Relaxed point defects in PbO2 (Pbcn)

Each is one defect in a periodic cell, named by the atoms that it adds and removes. Nearby atoms may have rearranged, and its site needn't be the most stable one. Unless it was free, the lattice is the bulk crystal's, which may come from another functional.

One O vacancy (O31Pb16, charge +2), loosely relaxed in r2SCAN+rVV10:
47
Lattice="-5.0456 5.8996 5.4502 -5.0456 5.8996 -5.4502 -5.0456 -5.8996 5.4502" pbc="T T T"
O -6.26 6.385 -2.437
O -6.423 3.52 -2.278
Pb -2.554 1.843 -1.413
Pb -4.968 4.815 -1.416
Pb -7.541 7.732 -1.354
Pb -7.536 1.841 -1.302
O -8.969 0.518 -0.424
O -3.867 0.521 -0.37
O -3.706 3.473 -0.362
O -8.719 9.401 -0.423
O -8.845 6.362 -0.322
O -8.822 3.396 -0.177
O -6.189 5.497 0.249
O -6.432 2.435 0.456
Pb -10.252 0.965 1.225
Pb -7.465 4.245 1.28
Pb -5.018 1.12 1.372
Pb -10.063 6.923 1.413
O -8.84 -0.348 2.322
O -3.857 -0.524 2.376
O -3.722 2.468 2.403
O -8.95 5.265 2.371
O -8.809 8.384 2.353
O -11.27 3.365 3.008
O -6.317 6.355 2.987
O -6.395 -2.427 3.076
O -6.202 0.518 3.102
O -6.551 3.42 3.06
O -11.308 6.37 3.108
Pb -5.065 4.737 3.997
Pb -5.017 -1.155 4.103
Pb -10.116 4.766 4.157
Pb -7.402 1.777 4.26
O -8.915 0.576 5.05
O -8.729 3.394 5.072
O -6.3 5.29 5.707
O -6.385 -3.472 5.758
O -6.286 -0.475 5.762
O -11.394 2.489 5.789
O -11.309 5.429 5.823
O -6.291 2.446 5.918
Pb -7.539 -1.853 6.825
Pb -10.07 1.159 6.817
Pb -12.623 4.069 6.791
Pb -7.585 4.024 6.85
O -8.935 -0.539 7.758
O -8.774 2.453 7.897

One Pb vacancy (O32Pb15, charge -4), loosely relaxed in r2SCAN+rVV10:
47
Lattice="-5.0456 5.8996 5.4502 -5.0456 5.8996 -5.4502 -5.0456 -5.8996 5.4502" pbc="T T T"
O -6.298 3.333 -2.354
O -6.414 6.229 -2.394
Pb -5.047 4.887 -1.471
Pb -7.557 7.633 -1.394
Pb -7.579 1.734 -1.337
Pb -2.492 1.938 -1.332
O -8.556 3.587 -0.516
O -3.859 0.561 -0.436
O -3.803 3.524 -0.386
O -9.005 6.407 -0.387
O -8.832 9.238 -0.381
O -6.196 5.311 0.402
O -6.469 2.259 0.481
Pb -5.045 0.945 1.359
Pb -7.557 3.99 1.366
Pb -10.092 7.07 1.362
O -3.627 2.263 2.243
O -8.814 5.485 2.287
O -3.973 -0.643 2.423
O -8.776 -0.504 2.415
O -8.726 8.344 2.351
O -8.88 2.786 2.584
O -6.352 -2.413 2.932
O -6.285 3.521 3.102
O -11.182 6.401 3.106
O -6.184 6.51 3.129
O -6.236 0.557 3.152
O -11.623 3.581 3.231
Pb -7.598 1.938 4.05
Pb -9.95 4.696 3.957
Pb -5.185 -1.201 4.21
Pb -5.043 4.888 4.188
O -8.957 0.616 5.037
O -13.777 6.239 5.114
O -8.776 3.491 5.235
O -6.257 -3.119 5.586
O -11.162 5.254 5.745
O -11.502 2.339 5.828
O -6.411 2.442 5.818
O -6.351 5.391 5.76
O -6.32 -0.418 5.883
Pb -12.688 4.12 6.704
Pb -7.578 -1.911 6.802
Pb -10.091 1.093 6.81
Pb -7.492 4.12 6.918
O -8.935 -0.585 7.767
O -8.68 2.341 7.792

One Pb vacancy (O32Pb15, charge -3, atomic moments summing to 0.8 μB), loosely relaxed in r2SCAN+rVV10:
47
Lattice="-5.0456 5.8996 5.4502 -5.0456 5.8996 -5.4502 -5.0456 -5.8996 5.4502" pbc="T T T"
O -6.3 3.336 -2.351
O -6.442 6.187 -2.398
Pb -2.509 1.96 -1.364
Pb -5.081 4.891 -1.443
Pb -7.561 7.627 -1.408
Pb -7.575 1.729 -1.323
O -8.577 3.564 -0.494
O -3.78 0.529 -0.401
O -3.811 3.546 -0.416
O -9.025 6.418 -0.412
O -8.832 9.237 -0.384
O -6.219 5.319 0.419
O -6.452 2.27 0.479
Pb -5.045 0.946 1.36
Pb -7.56 3.985 1.38
Pb -10.092 7.068 1.361
O -3.642 2.272 2.244
O -8.806 5.501 2.287
O -8.738 8.375 2.33
O -3.992 -0.633 2.438
O -8.787 -0.487 2.356
O -8.865 2.794 2.606
O -6.361 -2.399 2.915
O -6.317 0.524 3.119
O -6.276 3.543 3.132
O -11.161 6.415 3.129
O -11.602 3.56 3.213
O -6.17 6.513 3.153
Pb -9.934 4.691 3.941
Pb -7.581 1.962 4.082
Pb -5.201 -1.208 4.227
Pb -5.008 4.89 4.16
O -8.969 0.618 5.014
O -13.744 6.193 5.117
O -8.771 3.505 5.253
O -6.272 -3.111 5.564
O -11.143 5.263 5.732
O -11.483 2.322 5.802
O -6.4 2.472 5.839
O -6.342 5.404 5.812
O -6.327 -0.403 5.883
Pb -12.639 4.085 6.654
Pb -7.575 -1.917 6.79
Pb -10.09 1.076 6.811
Pb -7.54 4.088 6.965
O -8.912 -0.578 7.751
O -8.701 2.327 7.819

One interstitial O atom (O33Pb16, charge -2), loosely relaxed in r2SCAN+rVV10:
49
Lattice="-5.0456 5.8996 5.4502 -5.0456 5.8996 -5.4502 -5.0456 -5.8996 5.4502" pbc="T T T"
O -6.344 3.491 -2.493
O -6.214 6.404 -2.383
Pb -7.447 1.841 -1.369
Pb -7.611 7.686 -1.435
Pb -2.517 1.77 -1.335
Pb -5.087 4.734 -1.315
O -3.394 3.653 -0.569
O -3.877 0.469 -0.354
O -8.7 3.409 -0.388
O -8.845 6.34 -0.377
O -8.908 9.22 -0.283
O -5.901 2.645 -0.057
O -6.256 5.355 0.398
Pb -5.264 1.065 1.347
Pb -10.082 7.008 1.279
Pb -9.887 1.118 1.388
Pb -7.561 3.946 1.365
O -7.562 1.72 1.571
O -3.886 -0.546 2.336
O -3.793 2.355 2.276
O -8.787 5.43 2.334
O -8.886 -0.585 2.39
O -8.754 8.277 2.375
O -9.402 2.779 2.769
O -6.298 -2.546 3.015
O -11.206 6.412 3.048
O -6.183 6.425 3.11
O -6.446 3.531 3.167
O -6.123 0.496 3.298
O -11.881 3.736 3.353
Pb -7.69 1.854 3.941
Pb -10.049 4.713 3.977
Pb -5.034 -1.184 4.076
Pb -4.989 4.785 4.073
O -13.904 6.386 4.987
O -8.941 0.526 5.05
O -8.81 3.458 5.185
O -11.48 2.343 5.789
O -6.505 2.308 5.779
O -11.277 5.285 5.781
O -6.133 5.366 5.829
O -6.351 -3.574 5.877
O -6.052 -0.715 5.944
Pb -7.565 -1.929 6.801
Pb -10.072 1.121 6.812
Pb -12.626 3.966 6.795
Pb -7.555 4.086 6.764
O -8.973 -0.599 7.697
O -8.704 2.388 7.835

One interstitial O atom (O33Pb16, charge -1, atomic moments summing to 0.9 μB), loosely relaxed in r2SCAN+rVV10:
49
Lattice="-5.0456 5.8996 5.4502 -5.0456 5.8996 -5.4502 -5.0456 -5.8996 5.4502" pbc="T T T"
O -6.296 3.421 -2.427
O -6.286 6.319 -2.414
Pb -7.49 1.804 -1.365
Pb -2.479 1.806 -1.368
Pb -5.029 4.765 -1.369
Pb -7.57 7.694 -1.408
O -3.578 3.503 -0.452
O -8.887 0.481 -0.444
O -3.831 0.479 -0.398
O -8.685 3.46 -0.432
O -8.841 6.357 -0.364
O -8.85 9.253 -0.317
O -6.083 2.521 0.144
O -6.195 5.378 0.34
Pb -5.075 1.035 1.336
Pb -7.51 4.032 1.292
Pb -10.077 6.992 1.311
Pb -10.002 1.064 1.367
O -7.908 1.9 1.69
O -8.885 -0.591 2.349
O -3.849 -0.566 2.328
O -3.737 2.379 2.315
O -8.853 5.337 2.303
O -8.702 8.259 2.335
O -9.553 2.587 2.911
O -6.33 -2.475 3.045
O -6.465 3.545 3.129
O -11.205 6.405 3.063
O -6.187 6.418 3.068
O -6.136 0.54 3.176
O -11.783 3.705 3.318
Pb -7.645 1.868 3.99
Pb -10.036 4.734 4.027
Pb -5.026 -1.131 4.066
Pb -4.998 4.769 4.058
O -8.865 0.489 5.063
O -8.761 3.468 5.183
O -6.341 -3.527 5.841
O -11.411 2.376 5.776
O -6.421 2.351 5.773
O -11.28 5.35 5.785
O -6.174 5.355 5.797
O -6.142 -0.627 5.856
Pb -7.549 -1.901 6.795
Pb -10.037 1.109 6.795
Pb -12.6 3.983 6.771
Pb -7.503 4.039 6.811
O -8.926 -0.575 7.731
O -8.693 2.387 7.822

One interstitial Pb atom (O32Pb17, charge +4), loosely relaxed in r2SCAN+rVV10:
49
Lattice="-5.0456 5.8996 5.4502 -5.0456 5.8996 -5.4502 -5.0456 -5.8996 5.4502" pbc="T T T"
O -6.373 3.422 -2.453
O -6.12 6.462 -2.274
Pb -5.111 4.692 -1.35
Pb -7.56 7.77 -1.404
Pb -2.414 1.722 -1.333
Pb -7.547 1.869 -1.312
O -9.076 0.624 -0.506
O -3.718 3.347 -0.449
O -8.957 6.482 -0.392
O -3.862 0.524 -0.338
O -8.68 3.649 -0.289
O -8.724 9.342 -0.284
O -6.235 5.58 0.247
O -6.268 2.627 0.308
O -6.38 -0.386 0.427
Pb -10.088 0.558 1.354
Pb -5.048 1.205 1.361
Pb -10.075 3.555 1.353
Pb -10.088 7.1 1.362
Pb -7.167 4.287 1.505
O -8.693 2.144 2.134
O -3.746 -0.419 2.253
O -8.971 5.142 2.311
O -8.579 8.161 2.339
O -3.798 2.6 2.414
O -8.824 -0.701 2.476
O -6.336 6.222 2.939
O -6.248 0.497 3.039
O -11.471 3.63 3.002
O -6.34 3.327 3.138
O -11.231 6.464 3.097
O -6.281 -2.518 3.18
Pb -4.935 -1.002 3.898
Pb -7.662 1.728 4.047
Pb -4.967 4.681 4.069
Pb -10.191 4.893 4.272
O -8.815 3.405 4.973
O -8.797 0.341 5.217
O -11.301 2.555 5.696
O -6.314 5.208 5.673
O -6.51 2.287 5.801
O -6.153 -0.76 5.858
O -6.442 -3.738 6.032
Pb -7.943 -1.653 6.671
Pb -7.643 3.936 6.732
Pb -10.08 1.224 6.814
Pb -12.511 3.943 6.894
O -8.902 -0.354 7.904
O -8.837 2.535 7.916

O in place of one Pb atom (O33Pb15, charge +2, atomic moments summing to 1.6 μB), loosely relaxed in r2SCAN+rVV10:
48
Lattice="-5.0456 5.8996 5.4502 -5.0456 5.8996 -5.4502 -5.0456 -5.8996 5.4502" pbc="T T T"
O -6.381 3.521 -2.364
O -6.423 6.356 -2.344
Pb -2.559 1.77 -1.425
Pb -7.493 1.898 -1.418
Pb -4.913 4.738 -1.41
Pb -7.649 7.805 -1.311
O -8.73 0.461 -0.385
O -3.873 0.505 -0.362
O -8.743 3.446 -0.378
O -8.755 9.432 -0.366
O -3.496 3.394 -0.308
O -8.875 6.36 -0.324
O -6.093 5.371 0.303
O -6.364 2.459 0.359
Pb -7.507 4.174 1.243
Pb -5.038 1.117 1.358
O -10.084 1.637 1.36
Pb -10.092 6.963 1.36
O -9.273 2.356 2.081
O -3.806 -0.501 2.357
O -3.736 2.475 2.368
O -8.899 5.323 2.351
O -8.827 8.332 2.395
O -8.793 -0.491 2.466
O -6.597 3.398 3.03
O -11.306 6.355 3.047
O -6.202 0.511 3.082
O -11.433 3.441 3.093
O -6.247 6.415 3.064
O -6.324 -2.526 3.161
Pb -5.022 -1.102 4.059
Pb -7.534 1.764 4.135
Pb -5.186 4.746 4.13
Pb -10.106 4.794 4.106
O -8.808 3.371 5.004
O -8.891 0.514 5.102
O -6.324 5.406 5.725
O -6.232 -0.582 5.817
O -6.315 2.421 5.772
O -11.307 5.39 5.818
O -11.503 2.437 5.879
O -5.844 -3.552 6.084
Pb -7.543 4.068 6.726
Pb -10.091 1.156 6.807
Pb -7.627 -1.721 6.926
Pb -12.634 4.076 6.888
O -8.688 2.445 7.745
O -9.025 -0.513 7.88

O in place of one Pb atom (O33Pb15, charge -2), loosely relaxed in r2SCAN+rVV10:
48
Lattice="-5.0456 5.8996 5.4502 -5.0456 5.8996 -5.4502 -5.0456 -5.8996 5.4502" pbc="T T T"
O -6.351 6.592 -2.8
O -6.505 3.586 -2.25
Pb -2.617 1.791 -1.623
Pb -4.864 4.698 -1.548
Pb -7.603 1.757 -1.341
Pb -7.599 7.739 -1.344
O -3.733 0.455 -0.404
O -3.668 3.333 -0.37
O -8.819 3.38 -0.406
O -8.857 6.296 -0.375
O -8.921 9.175 -0.298
O -6.17 5.353 0.161
O -6.477 2.306 0.455
Pb -7.572 4.138 1.23
Pb -4.97 1.053 1.313
Pb -10.075 7.065 1.255
O -10.767 1.512 1.68
O -3.815 -0.539 2.373
O -8.719 -0.33 2.433
O -3.826 2.459 2.417
O -8.604 5.762 2.357
O -8.977 8.579 2.37
O -8.925 3.018 2.507
O -6.534 -2.329 3.104
O -6.431 3.67 3.072
O -11.114 6.506 3.098
O -6.128 0.655 3.151
O -5.969 6.659 3.195
O -11.663 3.678 3.326
Pb -7.67 1.937 3.863
Pb -9.912 4.758 3.899
Pb -5.068 -1.138 4.029
Pb -5.014 4.843 4.104
O -8.891 0.523 4.954
O -13.587 6.025 5.033
O -8.893 3.368 5.17
O -6.575 2.212 5.784
O -11.02 5.231 5.842
O -6.126 5.152 5.862
O -6.032 -0.765 5.959
O -11.65 2.276 6.007
O -6.644 -3.877 6.213
Pb -12.713 4.26 6.636
Pb -10.022 1.115 6.688
Pb -7.588 -1.912 6.838
Pb -7.552 4.003 6.761
O -8.95 -0.534 7.671
O -8.741 2.415 7.813

O in place of one Pb atom (O33Pb15, charge +1, atomic moments summing to 0.8 μB), loosely relaxed in r2SCAN+rVV10:
48
Lattice="-5.0456 5.8996 5.4502 -5.0456 5.8996 -5.4502 -5.0456 -5.8996 5.4502" pbc="T T T"
O -6.33 3.466 -2.37
O -6.355 6.274 -2.41
Pb -7.544 1.848 -1.385
Pb -2.509 1.799 -1.382
Pb -4.902 4.741 -1.414
Pb -7.585 7.735 -1.353
O -3.926 0.584 -0.404
O -8.744 3.46 -0.431
O -8.811 9.344 -0.362
O -3.5 3.42 -0.28
O -8.833 6.333 -0.319
O -6.134 5.386 0.276
O -6.404 2.447 0.36
Pb -7.576 4.175 1.215
Pb -5.044 1.145 1.359
O -10.097 1.624 1.401
Pb -10.092 6.993 1.352
O -9.236 2.394 2.109
O -3.837 -0.51 2.328
O -3.697 2.455 2.364
O -8.913 5.355 2.359
O -8.793 8.323 2.388
O -8.696 -0.462 2.525
O -6.597 3.423 2.987
O -11.338 6.35 3.039
O -6.252 6.415 3.042
O -6.343 -2.51 3.128
O -6.146 0.596 3.134
O -11.459 3.481 3.165
Pb -5.038 -1.101 4.035
Pb -7.593 1.802 4.082
Pb -5.183 4.721 4.114
Pb -10.095 4.804 4.123
O -8.794 3.395 5.037
O -8.871 0.514 5.132
O -13.792 6.243 5.116
O -6.402 5.426 5.645
O -6.203 -0.569 5.816
O -11.476 2.436 5.838
O -6.358 2.414 5.776
O -11.287 5.383 5.842
O -5.921 -3.539 6.122
Pb -10.086 1.16 6.809
Pb -12.676 4.065 6.829
Pb -7.503 4.071 6.779
Pb -7.563 -1.734 6.943
O -8.713 2.449 7.789
O -8.992 -0.511 7.888

Pb in place of one O atom (O31Pb17, charge +4), loosely relaxed in r2SCAN+rVV10:
48
Lattice="-5.0456 5.8996 5.4502 -5.0456 5.8996 -5.4502 -5.0456 -5.8996 5.4502" pbc="T T T"
O -6.227 6.299 -2.38
O -6.443 3.531 -2.248
Pb -7.632 1.923 -1.493
Pb -2.496 1.77 -1.395
Pb -4.895 4.725 -1.401
Pb -7.605 7.592 -1.397
O -8.665 9.39 -0.547
O -8.938 0.636 -0.345
O -3.832 3.342 -0.226
O -8.769 3.455 -0.218
O -8.82 6.304 -0.209
O -6.062 5.432 0.268
O -6.53 2.283 0.519
O -6.296 -0.586 0.623
Pb -4.726 1.275 1.243
Pb -7.495 4.4 1.293
Pb -10.454 1.345 1.369
Pb -10.141 6.825 1.484
Pb -7.698 0.785 1.577
O -8.985 -0.828 2.141
O -3.648 2.561 2.414
O -9.052 5.173 2.415
O -8.84 8.193 2.43
O -3.797 -0.34 2.454
O -11.221 3.284 2.911
O -6.266 6.414 2.899
O -6.565 -2.312 3.149
O -6.155 0.738 3.094
O -6.515 3.559 3.086
O -11.373 6.302 3.195
Pb -5.039 -1.157 4.073
Pb -5.045 4.864 4.057
Pb -10.219 4.668 4.219
Pb -7.307 2.011 4.431
O -8.876 0.653 4.847
O -8.955 6.356 4.98
O -8.717 3.496 5.21
O -6.394 -3.234 5.616
O -11.294 2.416 5.616
O -6.358 -0.358 5.685
O -6.348 5.579 5.699
O -6.203 2.578 6.072
Pb -9.95 1.145 6.706
Pb -12.644 3.611 6.733
Pb -7.543 -1.742 6.823
Pb -7.508 4.231 6.903
O -8.839 -0.394 7.815
O -8.885 2.623 7.829

Pb in place of one O atom (O31Pb17, charge +6), loosely relaxed in r2SCAN+rVV10:
48
Lattice="-5.0456 5.8996 5.4502 -5.0456 5.8996 -5.4502 -5.0456 -5.8996 5.4502" pbc="T T T"
O -6.242 6.295 -2.367
O -6.44 3.567 -2.345
Pb -7.668 2.007 -1.515
Pb -2.459 1.713 -1.408
Pb -4.875 4.672 -1.413
Pb -7.594 7.633 -1.39
O -8.679 9.405 -0.455
O -3.846 0.427 -0.386
O -8.929 0.701 -0.232
O -3.794 3.317 -0.159
O -8.772 3.503 -0.244
O -8.812 6.347 -0.191
O -5.992 5.332 0.292
O -6.502 2.27 0.47
Pb -4.602 1.504 1.2
Pb -10.533 1.042 1.293
Pb -7.57 4.498 1.267
Pb -7.467 0.636 1.368
Pb -10.181 6.925 1.485
O -8.977 -0.607 2.127
O -3.761 -0.226 2.45
O -9.032 5.338 2.464
O -8.918 8.301 2.546
O -3.736 2.741 2.557
O -11.223 3.29 2.945
O -6.253 6.373 2.878
O -6.153 0.777 3.021
O -6.61 3.523 3
O -11.382 6.381 3.234
O -6.659 -2.238 3.262
Pb -5.022 -1.092 4.037
Pb -5.049 4.73 3.965
Pb -10.214 4.703 4.186
Pb -7.359 1.98 4.366
O -8.823 0.547 4.88
O -8.795 3.418 5.161
O -6.391 5.422 5.57
O -6.415 -3.372 5.71
O -6.309 -0.366 5.697
O -11.343 2.301 5.683
O -6.267 2.577 6.01
O -11.212 5.085 6.088
Pb -9.922 1.089 6.689
Pb -12.631 3.541 6.793
Pb -7.646 4.197 6.837
Pb -7.463 -1.713 6.851
O -8.983 2.662 7.847
O -8.763 -0.34 7.893

Pb in place of one O atom (O31Pb17, charge +5, atomic moments summing to 0.9 μB), loosely relaxed in r2SCAN+rVV10:
48
Lattice="-5.0456 5.8996 5.4502 -5.0456 5.8996 -5.4502 -5.0456 -5.8996 5.4502" pbc="T T T"
O -6.25 6.269 -2.384
O -6.43 3.534 -2.301
Pb -7.658 1.969 -1.504
Pb -2.477 1.747 -1.399
Pb -4.877 4.687 -1.401
Pb -7.599 7.585 -1.383
O -8.619 9.448 -0.533
O -8.943 0.689 -0.25
O -3.82 3.315 -0.165
O -8.759 3.493 -0.238
O -8.84 6.338 -0.192
O -6.045 5.393 0.264
O -6.523 2.272 0.509
Pb -4.639 1.41 1.217
Pb -10.514 1.204 1.344
Pb -7.53 4.446 1.291
Pb -7.536 0.659 1.437
Pb -10.178 6.873 1.5
O -8.99 -0.683 2.125
O -9.053 5.254 2.437
O -3.778 -0.276 2.458
O -3.674 2.656 2.507
O -8.899 8.257 2.499
O -11.172 3.24 2.901
O -6.26 6.401 2.889
O -6.151 0.763 3.046
O -6.563 3.543 3.049
O -6.647 -2.25 3.209
O -11.399 6.321 3.224
Pb -5.061 4.806 4.025
Pb -5.038 -1.127 4.057
Pb -10.21 4.664 4.204
Pb -7.324 1.985 4.403
O -8.878 0.617 4.83
O -8.93 6.347 5.009
O -8.744 3.451 5.189
O -6.378 -3.279 5.643
O -11.322 2.352 5.646
O -6.378 5.513 5.64
O -6.359 -0.346 5.685
O -6.211 2.593 6.03
O -11.244 5.159 6.08
Pb -9.935 1.112 6.69
Pb -12.653 3.556 6.759
Pb -7.489 -1.726 6.859
Pb -7.577 4.211 6.874
O -8.943 2.643 7.84
O -8.815 -0.373 7.853
